Relaxed structures: Zn0.4375Mg0.5625S/Zn0.625Cd0.375Se on Zn0.875Mg0.125Se(110)

Each layer is strained to the substrate's lattice, and an alloy is one quasirandom cell.

Bulk Zn0.4375Mg0.5625S, strained in its (110) plane (9 Mg, 16 S and 7 Zn atoms), relaxed in r2SCAN+rVV10:
32
Lattice="8.037 0 0 0 11.366 0 0 0 7.6497" pbc="T T T"
S 1.956 4.304 1.008
S 6.094 4.371 0.957
Zn 0.031 5.711 0.979
Mg 4.01 5.706 0.98
S 2.009 9.967 0.956
S 6.032 10.044 1.017
Zn 0.028 11.325 0.979
Zn 3.994 11.327 0.978
S 0.061 1.424 2.823
S 3.944 1.439 2.817
Zn 1.988 2.81 2.834
Mg 6.031 2.809 2.841
S 0.003 7.201 2.81
Zn 2 8.522 2.829
Zn 6.046 8.545 2.835
S 4.027 7.26 2.855
S 2.029 4.218 4.727
S 6.018 9.908 4.739
S 6.035 4.293 4.783
Mg 0.041 5.681 4.755
Mg 4.013 5.707 4.755
S 1.983 9.834 4.782
Mg 0.004 11.278 4.755
Mg 3.971 11.277 4.754
S 4.019 1.365 6.738
S 8.034 1.35 6.734
Mg 1.996 2.782 6.724
Mg 6.038 2.799 6.725
S 0.066 7.128 6.749
S 3.951 7.185 6.702
Zn 1.992 8.51 6.731
Mg 6.033 8.508 6.744

A superlattice of the two layers (12 Cd, 18 Mg, 32 S, 32 Se and 34 Zn atoms), relaxed in r2SCAN:
128
Lattice="8.037 0 0 0 11.366 0 0 0 32.1261" pbc="T T T"
S 6.096 4.239 0.888
S 1.944 4.191 0.953
Zn 0.015 5.568 1.01
Mg 4.012 5.563 0.987
Zn 0.019 11.365 1.028
Zn 3.998 0.001 1.088
S 2.008 10.075 1.113
S 6.029 10.106 1.106
Zn 1.987 2.788 2.842
Mg 6.036 2.781 2.839
S 8.035 7.144 2.793
S 4.02 7.193 2.826
Zn 6.039 8.494 2.836
S 0.055 1.432 2.876
S 3.952 1.455 2.917
Zn 1.998 8.475 2.858
S 2.006 4.215 4.728
S 6.028 9.864 4.749
S 6.017 4.281 4.774
Mg 0.015 5.667 4.765
Mg 3.99 5.687 4.76
S 1.994 9.801 4.807
Mg 0.013 11.243 4.772
Mg 3.992 11.241 4.797
S 8.027 1.33 6.739
Mg 1.99 2.758 6.714
Mg 6.036 2.783 6.718
S 3.949 7.154 6.709
Zn 1.988 8.479 6.746
S 4.017 1.351 6.755
S 0.056 7.101 6.761
Mg 6.03 8.477 6.752
S 6.08 4.338 8.613
Zn 0.02 5.678 8.636
Mg 3.991 5.67 8.629
S 2.002 9.945 8.614
Zn 0.02 11.304 8.636
Zn 3.99 11.309 8.638
S 1.945 4.269 8.653
S 6.025 10.015 8.666
S 0.054 1.4 10.487
S 3.947 1.418 10.478
Zn 1.985 2.782 10.483
Mg 6.033 2.787 10.502
S 4.016 7.217 10.506
S 8.03 7.163 10.475
Zn 1.991 8.49 10.477
Zn 6.035 8.512 10.481
S 2.006 4.193 12.379
Mg 0.016 5.643 12.421
Mg 3.991 5.658 12.404
S 1.987 9.824 12.414
S 6.032 9.892 12.374
Mg 0.014 11.263 12.424
Mg 3.989 11.251 12.404
S 6.018 4.259 12.46
S 3.953 7.19 14.293
Zn 1.984 8.465 14.331
Mg 6.043 8.461 14.344
S 8.033 1.344 14.397
S 4.017 1.362 14.359
Mg 1.997 2.742 14.356
Mg 6.035 2.755 14.393
S 0.059 7.096 14.405
Zn 0.015 0.036 16.34
Zn 4.003 0.037 16.286
Zn 0.024 5.784 16.348
Se 2.007 9.966 16.307
Se 1.902 4.239 16.438
Cd 4.007 5.778 16.391
Se 6.027 10.019 16.372
Se 6.144 4.272 16.452
Se 4.017 1.511 18.237
Se 0.002 7.218 18.333
Se 0.007 1.389 18.402
Zn 1.974 2.824 18.434
Zn 6.068 2.822 18.425
Zn 1.975 8.665 18.381
Zn 6.066 8.671 18.402
Se 4.021 7.345 18.48
Se 1.913 10.008 20.414
Se 6.143 10.008 20.435
Zn 0.012 0.124 20.506
Cd 4.027 0.171 20.493
Cd 0.001 5.682 20.468
Cd 4.024 5.658 20.482
Se 2.008 4.005 20.562
Se 6.036 3.998 20.558
Se 4.024 7.105 22.639
Se 0.007 1.353 22.663
Zn 1.975 2.806 22.711
Zn 6.071 2.803 22.709
Cd 1.965 8.677 22.667
Cd 6.084 8.675 22.685
Se 4.023 1.474 22.781
Se 0.006 6.965 22.751
Zn 0.014 0.108 24.803
Zn 4.027 0.101 24.802
Se 1.905 4.153 24.78
Se 6.145 4.155 24.773
Zn 0.009 5.66 24.79
Cd 4.024 5.676 24.807
Se 2.017 10.096 24.865
Se 6.04 10.102 24.875
Se 4.022 1.54 26.746
Se 0.004 7.181 26.716
Zn 1.976 2.834 26.839
Zn 6.068 2.832 26.827
Zn 1.976 8.634 26.823
Zn 6.068 8.635 26.828
Se 0.005 1.42 26.868
Se 4.023 7.308 26.859
Zn 0.007 0.106 28.937
Cd 0.003 5.699 28.888
Cd 4.022 5.686 28.911
Se 1.911 9.979 28.864
Se 6.141 9.974 28.872
Cd 4.028 0.148 28.958
Se 2.01 4.021 28.979
Se 6.033 4.021 28.961
Se 0.002 1.356 31.076
Zn 1.972 2.834 31.146
Zn 6.067 2.839 31.125
Se 4.021 7.07 31.111
Cd 1.984 8.679 31.133
Cd 6.063 8.676 31.148
Se 4.02 1.468 31.235
Se 0.009 6.982 31.162
